Relaxed structures: Pm-3m SrHg(100) on Pnma CaH2(011)

6 cells of SrHg(100) on 2 of CaH2(011), with [010] along [01-1]; the film is strained by −0.7% and −3.3% in the plane and +1.9% along its normal. The learned potential PET-MAD placed the film on the substrate, for up to three pairs of terminations. DFT then relaxed up to 6 Å on each side of the interface, with the rest of the substrate held and the rest of the film rigid, and the same atoms of each slab alone.

The interface (48 Ca, 96 H, 18 Hg and 18 Sr atoms), relaxed in r2SCAN+rVV10:
180
Lattice="0 7.6349 0 -11.7693 0 0 0 0 43.2" pbc="T T F"
H -6.356 2.23 6.654
H -0.471 2.23 6.654
H -8.368 6.04 6.657
H -2.484 6.04 6.657
H -9.752 0.599 7.135
H -3.867 0.599 7.135
H -10.843 4.416 7.133
H -4.958 4.416 7.133
Ca -7.497 0.44 7.386
Ca -1.612 0.44 7.386
Ca -7.216 4.259 7.386
Ca -1.331 4.259 7.386
Ca -10.411 2.46 8.149
Ca -4.527 2.46 8.149
Ca -10.184 6.278 8.15
Ca -4.3 6.278 8.15
H -8.183 2.398 8.278
H -2.298 2.398 8.278
H -6.527 6.22 8.277
H -0.642 6.22 8.277
H -11.768 0.917 9.199
H -5.883 0.917 9.199
H -8.829 4.734 9.191
H -2.945 4.734 9.191
H -6.082 3.834 9.546
H -0.198 3.834 9.546
H -8.63 0.016 9.552
H -2.745 0.016 9.552
H -9.722 2.345 10.32
H -3.838 2.345 10.32
H -10.872 6.162 10.319
H -4.988 6.162 10.319
Ca -7.473 2.132 10.451
Ca -1.589 2.132 10.451
Ca -7.239 5.95 10.451
Ca -1.354 5.95 10.451
Ca -10.378 0.461 11.304
Ca -4.493 0.461 11.304
Ca -10.218 4.279 11.304
Ca -4.334 4.279 11.304
H -6.742 0.241 11.474
H -0.858 0.241 11.474
H -7.968 4.057 11.473
H -2.083 4.057 11.473
H -11.611 2.591 12.217
H -5.726 2.591 12.217
H -8.985 6.408 12.217
H -3.101 6.408 12.217
H -8.668 1.701 12.683
H -2.784 1.701 12.683
H -6.043 5.518 12.683
H -0.158 5.518 12.683
H -10.924 0.217 13.461
H -5.04 0.217 13.461
H -9.672 4.034 13.461
H -3.787 4.034 13.461
Ca -7.417 3.793 13.587
Ca -1.533 3.793 13.587
Ca -7.294 7.61 13.587
Ca -1.41 7.61 13.587
Ca -10.36 2.143 14.451
Ca -4.475 2.143 14.451
Ca -10.237 5.96 14.451
Ca -4.352 5.96 14.451
H -6.73 1.901 14.578
H -0.845 1.901 14.578
H -7.982 5.719 14.578
H -2.097 5.719 14.578
H -8.985 0.417 15.355
H -3.101 0.417 15.355
H -11.611 4.235 15.355
H -5.726 4.235 15.355
H -8.668 3.345 15.821
H -2.784 3.345 15.821
H -6.043 7.162 15.821
H -0.158 7.162 15.821
H -10.924 1.861 16.599
H -5.04 1.861 16.599
H -9.672 5.678 16.599
H -3.787 5.678 16.599
Ca -7.294 1.619 16.725
Ca -1.41 1.619 16.725
Ca -7.417 5.437 16.725
Ca -1.533 5.437 16.725
Ca -10.36 3.787 17.59
Ca -4.475 3.787 17.59
Ca -10.237 7.604 17.59
Ca -4.352 7.604 17.59
H -6.73 3.545 17.716
H -0.845 3.545 17.716
H -7.982 7.363 17.716
H -2.097 7.363 17.716
H -8.985 2.061 18.494
H -3.101 2.061 18.494
H -11.611 5.879 18.494
H -5.726 5.879 18.494
H -6.043 1.171 18.96
H -0.158 1.171 18.96
H -8.668 4.989 18.96
H -2.784 4.989 18.96
H -10.918 3.506 19.737
H -5.014 3.507 19.718
H -9.698 7.325 19.716
H -3.796 7.322 19.736
Ca -7.272 3.277 19.834
Ca -7.442 7.095 19.834
Ca -1.401 3.275 19.887
Ca -1.543 7.093 19.886
Ca -10.224 1.61 20.725
Ca -4.311 1.608 20.728
Ca -10.407 5.428 20.73
Ca -4.49 5.428 20.724
H -7.965 1.397 20.794
H -6.748 5.214 20.792
H -2.064 1.381 20.897
H -0.887 5.2 20.901
H -8.967 3.703 21.649
H -5.75 7.518 21.649
H -3.144 3.704 21.673
H -11.57 7.526 21.662
H -8.72 6.672 21.949
H -5.996 2.849 21.953
H -0.156 2.839 22.086
H -2.801 6.655 22.088
Ca -7.308 1.224 22.892
H -3.753 1.31 22.922
H -9.489 1.366 22.859
Ca -7.409 5.044 22.89
H -10.977 5.129 22.924
H -5.228 5.182 22.855
Ca -1.471 1.109 23.093
Ca -1.486 4.926 23.101
Ca -10.084 3.262 23.827
Ca -4.455 3.3 23.752
Ca -10.276 7.116 23.751
Ca -4.636 7.072 23.826
H -7.726 3.111 24.173
H -6.994 6.934 24.17
H -2.279 2.913 24.309
H -0.695 6.761 24.264
H -11.384 1.47 24.397
H -3.346 5.279 24.409
H -9.095 5.283 24.511
H -5.609 1.462 24.553
Sr -7.263 1.636 26.479
Sr -7.518 5.454 26.48
Sr -11.423 1.6 26.854
Sr -3.44 1.648 26.866
Sr -3.383 5.412 26.876
Sr -11.369 5.469 26.883
Hg -9.289 3.472 28.51
Hg -5.522 3.579 28.505
Hg -5.513 7.301 28.526
Hg -9.28 7.409 28.494
Hg -1.511 3.525 28.781
Hg -1.53 7.35 28.773
Sr -7.389 1.621 30.578
Sr -7.424 5.438 30.577
Sr -11.292 1.621 30.677
Sr -3.527 1.618 30.651
Sr -11.286 5.437 30.653
Sr -3.518 5.438 30.682
Hg -9.368 3.531 32.667
Hg -5.445 3.531 32.667
Hg -1.522 3.531 32.667
Hg -9.368 7.349 32.667
Hg -5.445 7.349 32.667
Hg -1.522 7.349 32.667
Sr -11.334 1.614 34.642
Sr -7.411 1.614 34.642
Sr -3.488 1.614 34.642
Sr -11.334 5.431 34.642
Sr -7.411 5.431 34.642
Sr -3.488 5.431 34.642
Hg -9.372 3.523 36.596
Hg -5.449 3.523 36.596
Hg -1.526 3.523 36.596
Hg -9.372 7.34 36.596
Hg -5.449 7.34 36.596
Hg -1.526 7.34 36.596

The strained slab of Pm-3m SrHg(100) alone (18 Hg and 18 Sr atoms), relaxed in r2SCAN+rVV10:
36
Lattice="0 7.6349 0 -11.7693 0 0 0 0 23.04" pbc="T T F"
Sr -11.346 1.563 6.633
Sr -7.423 1.563 6.633
Sr -3.5 1.563 6.633
Sr -11.346 5.38 6.633
Sr -7.423 5.38 6.633
Sr -3.5 5.38 6.633
Hg -9.385 3.472 8.489
Hg -5.462 3.472 8.489
Hg -1.539 3.472 8.489
Hg -9.385 7.289 8.489
Hg -5.462 7.289 8.489
Hg -1.539 7.289 8.489
Sr -11.347 1.563 10.519
Sr -7.424 1.563 10.519
Sr -3.501 1.563 10.519
Sr -11.347 5.381 10.519
Sr -7.424 5.381 10.519
Sr -3.501 5.381 10.519
Hg -9.386 3.472 12.535
Hg -5.463 3.472 12.535
Hg -1.54 3.472 12.535
Hg -9.386 7.29 12.535
Hg -5.463 7.29 12.535
Hg -1.54 7.29 12.535
Sr -11.353 1.555 14.51
Sr -7.429 1.555 14.51
Sr -3.506 1.555 14.51
Sr -11.353 5.372 14.51
Sr -7.429 5.372 14.51
Sr -3.506 5.372 14.51
Hg -9.39 3.464 16.464
Hg -5.467 3.464 16.464
Hg -1.544 3.464 16.464
Hg -9.39 7.281 16.464
Hg -5.467 7.281 16.464
Hg -1.544 7.281 16.464

The interface (48 Ca, 96 H, 18 Hg and 18 Sr atoms), relaxed in r2SCAN+rVV10:
180
Lattice="0 7.6349 0 -11.7693 0 0 0 0 43.2" pbc="T T F"
H -6.356 2.23 6.848
H -0.471 2.23 6.848
H -8.368 6.04 6.851
H -2.484 6.04 6.851
H -9.752 0.599 7.329
H -3.867 0.599 7.329
H -10.843 4.416 7.327
H -4.958 4.416 7.327
Ca -7.497 0.44 7.58
Ca -1.612 0.44 7.58
Ca -7.216 4.259 7.58
Ca -1.331 4.259 7.58
Ca -10.411 2.46 8.343
Ca -4.527 2.46 8.343
Ca -10.184 6.278 8.344
Ca -4.3 6.278 8.344
H -8.183 2.398 8.472
H -2.298 2.398 8.472
H -6.527 6.22 8.471
H -0.642 6.22 8.471
H -11.768 0.917 9.393
H -5.883 0.917 9.393
H -8.829 4.734 9.385
H -2.945 4.734 9.385
H -8.63 0.016 9.746
H -2.745 0.016 9.746
H -6.082 3.834 9.739
H -0.198 3.834 9.739
H -9.722 2.345 10.513
H -3.838 2.345 10.513
H -10.872 6.162 10.513
H -4.988 6.162 10.513
Ca -7.473 2.132 10.644
Ca -1.589 2.132 10.644
Ca -7.239 5.95 10.645
Ca -1.354 5.95 10.645
Ca -10.378 0.461 11.498
Ca -4.493 0.461 11.498
Ca -10.218 4.279 11.498
Ca -4.334 4.279 11.498
H -6.742 0.241 11.667
H -0.858 0.241 11.667
H -7.968 4.057 11.666
H -2.083 4.057 11.666
H -11.611 2.591 12.411
H -5.726 2.591 12.411
H -8.985 6.408 12.411
H -3.101 6.408 12.411
H -8.668 1.701 12.877
H -2.784 1.701 12.877
H -6.043 5.518 12.877
H -0.158 5.518 12.877
H -10.924 0.217 13.655
H -5.04 0.217 13.655
H -9.672 4.034 13.655
H -3.787 4.034 13.655
Ca -7.417 3.793 13.781
Ca -1.533 3.793 13.781
Ca -7.294 7.61 13.781
Ca -1.41 7.61 13.781
Ca -10.36 2.143 14.645
Ca -4.475 2.143 14.645
Ca -10.237 5.96 14.645
Ca -4.352 5.96 14.645
H -6.73 1.901 14.772
H -0.845 1.901 14.772
H -7.982 5.719 14.772
H -2.097 5.719 14.772
H -8.985 0.417 15.549
H -3.101 0.417 15.549
H -11.611 4.235 15.549
H -5.726 4.235 15.549
H -8.668 3.345 16.015
H -2.784 3.345 16.015
H -6.043 7.162 16.015
H -0.158 7.162 16.015
H -10.924 1.861 16.793
H -5.04 1.861 16.793
H -9.672 5.678 16.793
H -3.787 5.678 16.793
Ca -7.294 1.619 16.919
Ca -1.41 1.619 16.919
Ca -7.417 5.437 16.919
Ca -1.533 5.437 16.919
Ca -10.36 3.787 17.784
Ca -4.475 3.787 17.784
Ca -10.237 7.604 17.784
Ca -4.352 7.604 17.784
H -6.73 3.545 17.91
H -0.845 3.545 17.91
H -7.982 7.363 17.91
H -2.097 7.363 17.91
H -8.985 2.061 18.688
H -3.101 2.061 18.688
H -11.611 5.879 18.688
H -5.726 5.879 18.688
H -6.043 1.171 19.154
H -0.158 1.171 19.154
H -8.668 4.989 19.154
H -2.784 4.989 19.154
H -10.915 3.509 19.934
H -5.027 3.505 19.917
H -9.685 7.324 19.917
H -3.797 7.329 19.932
Ca -7.281 3.268 20.025
Ca -7.431 7.087 20.024
Ca -1.401 3.285 20.069
Ca -1.543 7.103 20.071
Ca -10.23 1.603 20.927
Ca -4.318 1.622 20.927
Ca -10.394 5.44 20.925
Ca -4.482 5.422 20.922
H -7.975 1.385 20.998
H -6.737 5.203 20.992
H -2.066 1.393 21.088
H -0.876 5.21 21.085
H -8.99 3.704 21.838
H -3.141 3.71 21.845
H -5.724 7.518 21.842
H -11.572 7.527 21.851
H -6.016 2.837 22.213
H -8.694 6.666 22.212
H -0.105 2.849 22.294
H -2.838 6.665 22.287
Ca -7.353 1.14 23.095
H -9.547 1.326 23.106
H -3.761 1.336 23.124
Ca -7.36 4.969 23.088
H -5.165 5.148 23.094
H -10.956 5.156 23.118
Ca -1.491 1.148 23.276
Ca -1.454 4.957 23.269
Ca -10.107 3.293 24.001
Ca -4.387 3.267 24.045
Ca -4.591 7.1 24
Ca -10.345 7.081 24.052
H -7.854 3.034 24.212
H -6.849 6.847 24.233
H -2.17 3.04 24.269
H -0.797 6.858 24.264
H -11.394 1.481 24.637
H -3.317 5.291 24.61
H -5.761 1.444 24.747
H -8.946 5.278 24.73
Hg -7.233 2.343 26.143
Hg -7.328 6.009 26.17
Hg -2.963 1.871 26.471
Hg -11.64 2.199 26.502
Hg -11.679 5.51 26.456
Hg -2.998 5.948 26.478
Sr -5.391 0.316 28.091
Sr -9.234 4.077 28.148
Sr -9.297 0.278 28.275
Sr -5.334 4.13 28.309
Sr -1.387 0.076 28.574
Sr -1.49 3.908 28.656
Hg -3.517 2.002 30.345
Hg -11.117 5.857 30.341
Hg -11.124 2.138 30.438
Hg -7.301 2.126 30.356
Hg -7.34 5.969 30.352
Hg -3.509 5.995 30.448
Sr -9.28 0.207 32.369
Sr -5.357 0.207 32.369
Sr -1.434 0.207 32.369
Sr -9.28 4.024 32.369
Sr -5.357 4.024 32.369
Sr -1.434 4.024 32.369
Hg -11.241 2.118 34.43
Hg -7.318 2.118 34.43
Hg -3.395 2.118 34.43
Hg -11.241 5.935 34.43
Hg -7.318 5.935 34.43
Hg -3.395 5.935 34.43
Sr -9.279 0.205 36.33
Sr -5.356 0.205 36.33
Sr -1.433 0.205 36.33
Sr -9.279 4.022 36.33
Sr -5.356 4.022 36.33
Sr -1.433 4.022 36.33

The strained slab of Pm-3m SrHg(100) alone (18 Hg and 18 Sr atoms), relaxed in r2SCAN+rVV10:
36
Lattice="0 7.6349 0 -11.7693 0 0 0 0 23.04" pbc="T T F"
Hg -11.239 2.119 6.594
Hg -7.335 2.113 6.583
Hg -3.373 2.126 6.584
Hg -11.24 5.779 6.595
Hg -7.355 5.782 6.583
Hg -3.373 5.777 6.585
Sr -9.284 0.133 8.483
Sr -5.359 0.132 8.462
Sr -1.433 0.136 8.479
Sr -9.28 3.952 8.578
Sr -5.357 3.952 8.555
Sr -1.43 3.954 8.577
Hg -11.245 2.019 10.504
Hg -7.311 2.022 10.499
Hg -3.4 2.022 10.493
Hg -11.243 5.894 10.502
Hg -7.315 5.891 10.494
Hg -3.402 5.892 10.493
Sr -9.282 0.135 12.496
Sr -5.359 0.135 12.496
Sr -1.436 0.135 12.496
Sr -9.282 3.953 12.496
Sr -5.359 3.953 12.496
Sr -1.436 3.953 12.496
Hg -11.243 2.046 14.557
Hg -7.32 2.046 14.557
Hg -3.397 2.046 14.557
Hg -11.243 5.863 14.557
Hg -7.32 5.863 14.557
Hg -3.397 5.863 14.557
Sr -9.281 0.133 16.457
Sr -5.358 0.133 16.457
Sr -1.435 0.133 16.457
Sr -9.281 3.95 16.457
Sr -5.358 3.95 16.457
Sr -1.435 3.95 16.457
